Relaxed structures: amorphous In72Ga20Al8 oxide

A learned potential made each cell by melting and quenching, and DFT then relaxed it at 0 K.

A cell of the glass, with its volume free (Al3Ga8In29O60), relaxed in r2SCAN+rVV10:
100
Lattice="10.8983 0 0 0 10.8983 0 0 0 10.8983" pbc="T T T"
In 6.745 10.047 0.14
O 2.291 0.228 0.181
In 0.593 7.205 0.244
In 3.667 5.725 0.333
O 10.474 10.661 0.397
O 8.264 5.166 0.591
O 0.634 2.73 0.904
O 1.45 5.444 0.892
O 9.618 7.871 0.918
In 3.259 9.331 0.931
O 3.452 3.821 0.991
O 6.649 8.09 1.041
Ga 8.099 6.934 1.183
Ga 4.8 2.774 1.603
O 1.407 8.597 1.597
O 8.871 2.407 1.761
O 6.024 0.054 1.883
In 1.779 1.324 1.901
O 4.07 6.528 2.241
In 10.276 9.46 2.164
O 3.737 1.521 2.523
In 0.745 4.186 2.494
In 8.148 4.258 2.527
In 7.54 1.173 2.613
O 6.284 3.154 2.797
In 5.694 7.646 2.849
O 3.939 9.287 2.928
O 7.62 6.301 2.964
O 8.542 10.238 2.999
O 0.934 10.736 3.097
O 9.903 4.428 3.631
In 4.783 0.181 3.664
O 1.341 2.501 3.745
In 1.923 8.702 3.748
O 1.419 5.667 3.78
Ga 3.261 5.903 3.81
O 10.801 8.154 3.804
O 3.707 4.154 4.051
O 6.755 0.541 4.527
O 6.794 8.5 4.476
O 5.556 6.235 4.668
Al 7.82 9.982 4.677
In 0.291 0.785 4.808
O 3.142 7.425 4.862
Ga 2.789 2.764 4.978
In 5.523 3.977 4.973
Ga 7.471 6.509 4.96
O 4.589 2.011 5.215
In 10.896 5.45 5.26
O 9.477 10.384 5.39
O 7.459 4.524 5.46
O 9.169 6.764 5.73
O 1.351 9.71 5.662
In 10.46 8.541 5.787
O 4.33 10.148 5.756
In 4.867 7.985 5.872
O 1.993 1.309 6.076
O 10.064 1.965 6.149
O 2.049 3.908 6.34
In 5.821 0.723 6.477
O 7.257 9.96 6.629
Ga 2.686 10.536 6.633
In 8.606 3.447 6.807
O 0.808 6.993 6.781
O 6.578 7.267 6.953
O 10.333 4.538 7.116
O 4.894 4.423 7.154
O 7.575 1.704 7.306
In 9.069 0.211 7.374
In 0.718 2.517 7.468
O 3.739 7.94 7.676
Al 7.562 8.557 7.72
O 9.342 8.788 7.704
Ga 3.182 4.218 7.787
In 10.054 6.711 8.062
O 5.019 1.39 8.212
In 6.328 5.538 8.233
Ga 2.111 7.25 8.182
O 2.548 10.577 8.439
O 10.663 0.813 8.582
O 7.562 3.907 8.839
O 2.301 2.845 8.918
O 2.41 5.517 8.891
O 8.224 6.286 8.881
O 0.805 8.176 9.227
O 6.795 8.924 9.218
In 6.652 2.108 9.306
In 4.872 8.125 9.44
In 0.831 10.251 9.649
In 3.702 1.003 9.723
O 9.95 3.317 9.665
Al 8.888 4.834 9.844
O 10.532 5.738 9.859
O 5.275 6.099 9.894
O 7.914 0.694 10.18
In 1.056 4.11 10.181
O 4.693 9.999 10.452
O 3.111 7.657 10.56
O 5.243 2.074 10.827
In 9.731 1.639 10.867

A cell of the glass, with its volume free (Al3Ga8In29O60), relaxed in r2SCAN+rVV10:
100
Lattice="10.9649 0 0 0 10.9649 0 0 0 10.9649" pbc="T T T"
O 5.139 8.552 0.051
O 7.993 7.427 0.197
Al 5.001 2.384 0.345
O 8.386 4.462 0.334
In 9.696 6.103 0.321
Ga 7.852 1.052 0.464
O 10.685 7.934 0.669
O 2.577 9.288 0.681
O 4.652 0.558 0.927
O 7.922 10.202 0.91
In 3.715 7.09 1.022
O 3.372 5.017 1.05
O 0.463 5.463 1.302
O 0.163 1.333 1.632
In 6.815 8.513 1.631
O 5.817 6.504 1.725
In 1.094 10.436 1.724
In 0.557 3.47 1.796
O 5.188 2.901 2.067
O 8.108 1.754 2.155
In 0.591 7.145 2.549
Ga 3.864 4.13 2.586
O 2.648 7.202 2.822
In 4.566 0.196 2.921
O 2.27 3.287 2.955
O 5.294 9.212 2.97
O 0.303 9.159 3.118
O 2.526 0.118 3.255
O 10.189 3.545 3.336
In 6.799 2.759 3.446
In 9.663 1.508 3.516
Al 6.355 6.151 3.528
O 7.52 7.653 3.471
O 7.532 4.803 3.698
O 4.753 5.224 3.746
O 10.06 6.398 3.822
O 6.049 0.84 4.14
Al 9.297 4.819 4.127
In 2.12 1.861 4.455
In 3.659 6.848 4.641
O 0.208 0.841 4.746
In 1.455 9.785 4.76
O 8.259 2.276 4.948
In 9.166 7.966 4.901
In 6.168 9.07 4.864
O 4.058 2.476 5.012
O 5.814 6.96 5.226
O 3.212 8.757 5.298
O 8.073 9.693 5.406
O 10.903 8.744 5.771
O 9.456 4.589 5.866
In 5.402 1.306 6.095
O 2.785 5.698 6.064
O 1.554 2.953 6.161
O 2.228 0.153 6.311
Ga 8.549 3.046 6.625
In 3.536 3.819 6.612
O 5.532 10.21 6.578
O 8.393 7.063 6.77
O 5.58 4.159 6.853
In 0.401 4.474 6.89
In 0.5 1.236 7.02
In 6.68 5.861 6.99
O 0.431 6.477 7.203
In 3.525 9.67 7.218
O 7.176 1.611 7.279
In 7.961 10.626 7.259
Ga 0.004 9.2 7.515
O 10.039 10.786 7.62
O 10.159 2.784 7.659
O 4.271 2.086 7.849
In 2.494 6.69 7.938
O 4.324 7.828 7.876
Ga 9.715 6.663 7.984
O 7.873 4.058 8.113
O 1.711 8.847 8.182
O 2.29 4.528 8.326
In 6.12 3.007 8.671
O 10.149 8.255 8.913
O 1.306 1.177 8.99
O 6.52 6.378 9.006
In 5.946 8.329 9.047
O 7.53 9.612 8.998
Ga 3.116 1.371 9.115
O 3.869 10.617 9.181
O 10.072 5.47 9.312
In 9.345 3.521 9.608
O 2.456 6.757 10.149
O 9.237 1.502 10.24
In 1.182 8.466 10.207
O 6.447 1.723 10.447
O 5.344 4.004 10.359
In 2.329 4.378 10.362
Ga 0.121 1.275 10.498
In 9.103 9.22 10.484
O 3.317 2.416 10.621
O 0.443 3.217 10.638
O 0.09 10.337 10.735
In 6.632 5.529 10.931
Ga 4.097 10.1 10.918

A cell of the glass, with its volume free (Al3Ga8In29O60), relaxed in r2SCAN+rVV10:
100
Lattice="10.8712 0 0 0 10.8712 0 0 0 10.8712" pbc="T T T"
O 2.395 10.624 0.04
O 7.803 10.668 0.117
O 6.324 6.983 0.279
O 7.162 2.44 0.484
O 2.102 2.482 0.575
O 4.624 3.907 0.571
In 10.359 6.758 0.575
O 8.766 8.142 0.863
O 7.915 4.935 0.962
In 1.713 9.05 1.223
Al 9.386 3.789 1.258
O 4.639 0.971 1.368
In 4.58 7.577 1.389
In 9.448 10.082 1.428
In 6.648 0.74 1.641
O 10.424 5.11 1.835
In 6.169 3.801 2.002
In 7.57 6.831 2.133
O 3.52 9.143 2.237
O 0.709 7.488 2.283
In 3.129 2.337 2.391
O 0.345 10.17 2.431
O 9.593 2.61 2.534
In 1.581 5.594 2.579
O 3.605 6.139 2.61
O 6.197 8.339 2.637
O 8.031 10.578 2.997
O 6.753 2.156 3.202
O 1.696 3.652 3.16
O 6.399 5.416 3.293
O 2.671 0.673 3.502
O 4.51 3.333 3.617
Al 3.683 10.115 3.675
O 8.757 6.877 3.826
Ga 6.73 9.504 3.939
In 8.575 1.622 4.084
O 5.295 10.675 4.128
In 10.778 3.524 4.199
In 10.6 7.661 4.244
In 4.504 5.37 4.354
In 0.937 10.792 4.405
O 0.764 5.895 4.658
O 2.736 9.263 4.941
O 10.471 1.41 4.975
In 5.545 1.949 4.957
O 8.776 3.665 4.972
In 7.686 5.53 5.062
O 10.383 9.438 5.207
O 7.315 8.89 5.551
O 5.839 6.461 5.823
O 7.553 1.101 5.861
O 6.136 3.831 6.006
O 0.936 3.464 6.055
O 3.349 5.242 6.093
Ga 1.516 5.185 6.257
O 1.924 0.57 6.386
In 8.696 10.057 6.585
O 4.678 1.364 6.73
Ga 2.825 9.833 6.676
O 8.697 5.575 6.858
In 7.86 3.167 6.972
In 0.176 1.768 7.05
In 6.048 8.142 7.083
In 5.073 5.156 7.438
O 4.484 9.686 7.556
O 0.672 5.967 7.748
O 9.776 8.55 7.83
In 3.031 1.99 7.872
O 9.712 0.336 7.961
Ga 5.75 0.424 7.967
O 9.574 2.938 8.046
Ga 9.116 6.883 8.005
O 6.983 9.881 8.147
O 2.121 8.889 8.196
O 4.559 7.076 8.294
O 7.023 1.786 8.538
O 1.64 3.404 8.693
O 4.162 3.705 8.653
O 7.373 7.315 8.736
O 1.325 0.883 8.795
O 6.708 4.569 8.88
In 0.216 9.85 8.884
In 10.706 4.344 9.095
In 1.693 7.027 9.19
Ga 3.957 8.607 9.154
O 4.498 1.068 9.388
In 8.804 1.492 9.714
O 9.362 5.95 9.69
In 5.749 2.916 9.85
Ga 7.382 5.783 10.063
In 7.132 8.874 10.144
In 2.834 4.085 10.32
O 0.452 8.339 10.397
O 5.052 9.498 10.448
Ga 1.159 1.183 10.623
O 9.954 3.06 10.636
O 1.287 5.49 10.585
O 3.12 7.704 10.644
O 10.404 0.254 10.678
Al 4.102 0.105 10.835

A cell of the glass, with its volume free (Al4Ga8In28O60), relaxed in r2SCAN+rVV10:
100
Lattice="10.9203 0 0 0 10.9203 0 0 0 10.9203" pbc="T T T"
Ga 4.962 10.769 0.032
O 4.78 6.075 0.347
O 10.572 9.799 0.287
O 2.656 3.743 0.503
O 2.208 7.255 0.598
Ga 8.717 9.905 0.567
O 8.079 0.804 0.69
O 1.518 0.851 0.865
O 5.629 9.288 0.853
O 4.275 1.126 1.159
O 8.461 4.073 1.328
O 5.71 3.459 1.439
O 0.137 3.366 1.542
Al 0.591 10.487 1.623
O 7.115 6.717 1.694
In 9.287 2.086 1.791
Al 1.07 7.41 1.966
In 2.119 2.487 2.088
In 3.795 6.718 2.056
O 10.395 6.679 2.071
O 8.229 9.287 2.204
O 10.199 0.333 2.468
O 1.263 9.126 2.542
In 6.732 4.866 2.576
In 5.25 1.923 2.816
In 6.193 9.472 2.797
In 10.191 4.7 2.926
O 1.986 6.279 3.039
In 8.633 7.416 2.966
O 4.221 8.438 3.264
O 4.908 5.686 3.504
O 3.59 3.072 3.639
O 6.307 0.374 3.755
O 1.253 1.752 3.82
O 9.224 2.563 3.834
O 8.42 5.346 3.947
O 6.219 3.407 4.112
O 3.654 0.372 4.444
O 6.814 8.205 4.367
In 2.592 9.436 4.375
In 10.365 0.778 4.481
O 0.117 5.197 4.784
Al 1.664 6.065 4.774
Ga 2.763 1.946 4.929
Ga 4.627 4.338 4.913
In 5.017 7.272 4.971
O 9.304 7.591 4.982
O 1.54 7.77 5.237
In 7.818 3.034 5.313
O 9.1 10.057 5.398
O 0.991 10.48 5.523
In 5.406 10.767 5.633
O 2.966 5.258 5.654
Ga 9.443 5.798 5.692
Al 7.885 8.601 5.73
O 5.684 5.604 6.006
In 10.794 8.722 6.026
O 4.138 8.863 5.99
O 4.497 3.024 6.298
O 1.898 2.579 6.433
O 9.992 1.546 6.501
O 6.978 1.584 6.595
O 8.791 4.294 6.663
O 6.875 9.724 6.724
O 7.746 7.257 7.018
O 10.469 6.676 7.086
In 0.973 0.945 7.187
In 8.461 0.088 7.256
O 4.176 0.303 7.264
In 3.033 4.02 7.496
In 5.333 1.882 7.908
In 6.097 6.183 7.913
O 9.97 9.396 7.931
In 9.775 3.014 8.051
In 3.773 9.349 8.077
Ga 0.752 6.492 8.399
O 2.118 7.847 8.499
O 1.66 10.575 8.534
In 8.88 7.625 8.721
O 4.485 5.055 8.767
O 8.821 1.34 8.904
O 1.775 5.089 8.931
O 0.759 2.313 9.029
O 5.052 7.79 8.973
O 3.755 2.535 9.163
In 0.568 9.141 9.494
O 5.989 0.63 9.577
O 7.478 6.111 9.619
O 9.807 4.339 9.664
O 6.875 3.344 9.776
In 3.354 6.66 9.801
O 10.651 7.216 9.767
In 2.464 1.064 9.958
O 3.527 10.126 10.047
Ga 7.445 1.59 10.073
O 7.964 8.884 10.146
In 0.799 3.898 10.461
Ga 8.144 4.575 10.471
In 4.686 3.838 10.637
In 6.387 7.586 10.831

A cell of the glass, with its volume free (Al3Ga8In29O60), relaxed in r2SCAN+rVV10:
100
Lattice="10.8545 0 0 0 10.8545 0 0 0 10.8545" pbc="T T T"
In 8.691 0.693 0.12
O 1.392 3.657 0.077
O 9.403 9.595 0.242
In 0.336 5.456 0.372
O 7.565 7.411 0.417
In 0.583 9.061 0.449
O 6.315 4.928 0.613
O 2.534 6.273 0.719
In 5.56 6.931 0.748
In 5.083 10.204 0.848
In 1.305 1.519 0.861
O 10.147 1.728 1.178
O 4.131 8.396 1.175
In 6.233 2.773 1.523
In 3.046 4.275 1.579
In 8.283 5.432 1.643
Ga 8.336 8.802 1.608
O 1.659 10.463 1.63
O 4.981 0.984 2.095
O 7.674 1.371 2.074
O 6.611 9.27 2.221
O 10.378 5.328 2.332
O 0.94 8.002 2.397
O 2.097 2.589 2.45
In 3.006 7.232 2.616
O 4.714 3.615 2.724
O 8.43 7.236 2.851
O 9.232 9.927 2.882
O 5.271 6.483 2.99
In 9.565 1.359 3.144
O 7.372 4.149 3.111
O 2.392 5.315 3.266
In 6.609 0.135 3.552
In 3.665 1.823 3.587
In 1.458 9.687 3.614
In 10.39 7.022 3.672
Ga 5.707 4.823 3.829
O 10.022 3.085 4.145
In 6.622 7.796 4.095
In 0.956 4.14 4.163
O 0.134 0.32 4.422
O 2.905 8.107 4.5
O 2.747 0.177 4.57
O 5.409 1.392 4.726
Ga 9.382 9.827 4.734
O 5.652 9.496 4.758
O 8.297 0.575 4.919
In 8.638 4.346 4.978
O 0.019 8.64 5.009
O 7.046 5.835 5.14
O 2.062 2.585 5.162
O 10.402 5.562 5.247
O 8.189 8.463 5.342
O 5.045 4.116 5.459
Al 1.22 1.048 5.664
Ga 2.963 6.969 5.95
In 4.286 10.505 5.906
O 2.213 5.236 6.065
In 5.922 2.341 6.498
In 3.283 3.497 6.621
O 10.719 1.694 6.684
O 7.839 3.309 6.692
O 4.702 6.974 6.678
In 6.075 5.417 6.95
In 8.755 1.086 6.976
O 1.74 10.69 6.955
O 4.072 1.453 7.072
Al 8.418 8.396 7.057
In 0.446 9.086 7.136
O 1.718 7.552 7.191
O 9.382 9.9 7.225
In 0.473 5.811 7.313
O 6.77 0.846 7.691
O 9.658 7.267 7.721
O 4.323 9.591 7.787
O 4.984 3.989 8.098
O 7.085 7.986 8.103
Ga 5.239 8.08 8.122
O 10.36 4.232 8.223
O 2.221 2.972 8.282
In 0.321 2.277 8.602
In 2.837 10.782 8.789
O 7.056 5.294 8.856
In 8.473 3.741 8.958
O 9.136 1.753 9.13
O 1.883 5.769 9.085
Ga 5.977 0.979 9.347
Ga 2.609 4.154 9.559
In 8.67 6.912 9.588
O 4.637 7.092 9.604
O 2.033 8.902 9.737
O 1.154 0.762 9.782
Al 5.697 4.284 9.789
Ga 2.762 7.216 9.903
O 4.316 0.567 10.085
O 6.543 2.683 10.128
O 10.568 7.272 10.536
O 6.832 10.689 10.518
O 4.102 4.055 10.597
O 9.135 4.941 10.628

A cell of the glass, with its volume free (Al3Ga8In29O60), relaxed in r2SCAN+rVV10:
100
Lattice="10.9695 0 0 0 10.9695 0 0 0 10.9695" pbc="T T T"
O 0.548 3.352 0.008
O 8.181 6.699 0.12
In 10.085 4.792 0.347
Ga 5.318 9.249 0.253
In 7.657 0.303 0.408
O 3.24 4.914 0.438
O 0.216 6.556 0.391
In 9.545 8.237 0.403
O 3.945 2.083 0.726
O 6.058 4.826 0.755
In 1.908 9.497 0.901
O 6.854 2.179 1.033
O 5.283 7.484 0.955
O 1.205 0.645 1.218
Al 7.328 5.876 1.411
O 9.36 1.028 1.531
In 2.092 6.302 1.505
O 6.292 10.086 1.603
Ga 2.73 1.374 1.922
In 4.463 3.828 1.876
O 8.674 4.734 1.931
O 3.008 8.053 2.198
O 9.011 9.054 2.281
O 0.809 9.301 2.707
O 7.084 6.923 2.793
In 10.329 10.679 2.78
In 7.698 2.614 2.877
O 0.868 5.279 2.859
O 3.423 10.893 2.859
O 3.702 5.532 3.048
In 4.936 7.274 3.006
O 2.908 2.699 3.187
In 5.446 10.871 3.307
O 5.899 3.647 3.466
Al 8.272 8.006 3.454
In 9.976 5.077 3.714
In 2.496 9.168 3.894
O 9.31 3.173 4.008
O 7.052 0.91 4.094
O 9.427 6.94 4.259
O 4.826 9.11 4.364
In 2.093 5.385 4.579
O 10.051 0.389 4.705
Al 3.098 2.427 4.916
Ga 5.211 4.613 4.882
O 5.45 6.41 4.934
O 7.72 8.827 4.95
O 1.954 7.381 5.101
In 10.537 2.323 5.386
O 4.43 1.384 5.475
O 3.473 4.08 5.453
O 0.293 4.575 5.535
In 8.245 10.81 5.605
O 1.627 1.88 5.706
O 2.096 10.072 5.744
In 5.919 8.031 6.044
In 9.144 7.458 6.248
In 4.093 10.436 6.312
O 5.985 3.951 6.444
Ga 1.342 8.494 6.418
O 10.516 8.906 6.527
In 6.216 1.879 6.616
O 8.298 1.88 6.562
O 6.216 10.65 6.789
O 4.183 8.469 7.042
O 9.132 5.582 7.114
Ga 10.676 4.63 7.36
O 10.635 2.739 7.506
O 7.452 7.816 7.536
In 1.652 1.255 7.685
O 8.769 10.583 7.7
Ga 9.264 1.467 8.145
Ga 5.18 4.297 8.062
O 3.305 10.931 8.213
O 1.456 8.436 8.263
In 6.997 9.656 8.629
O 3.748 5.195 8.706
O 0.815 5.337 8.681
In 10.352 9.539 8.675
O 5.697 2.559 8.762
O 0.053 0.591 8.868
O 2.737 2.372 8.995
In 8.199 6.245 8.952
In 3.42 8.845 8.967
O 6.355 5.273 9.128
O 9.97 7.504 9.115
Ga 0.843 7.056 9.524
O 5.44 8.322 9.529
O 8.889 4.373 9.712
In 4.267 1.133 9.833
In 2.184 4.139 9.777
O 8.689 1.692 9.883
O 6.004 10.924 10.002
O 8.442 9.649 10.23
In 7.137 3.373 10.28
In 4.76 6.224 10.342
O 2.552 7.387 10.385
O 0.209 9.376 10.704
O 3.611 10.071 10.826
In 10.721 1.438 10.877
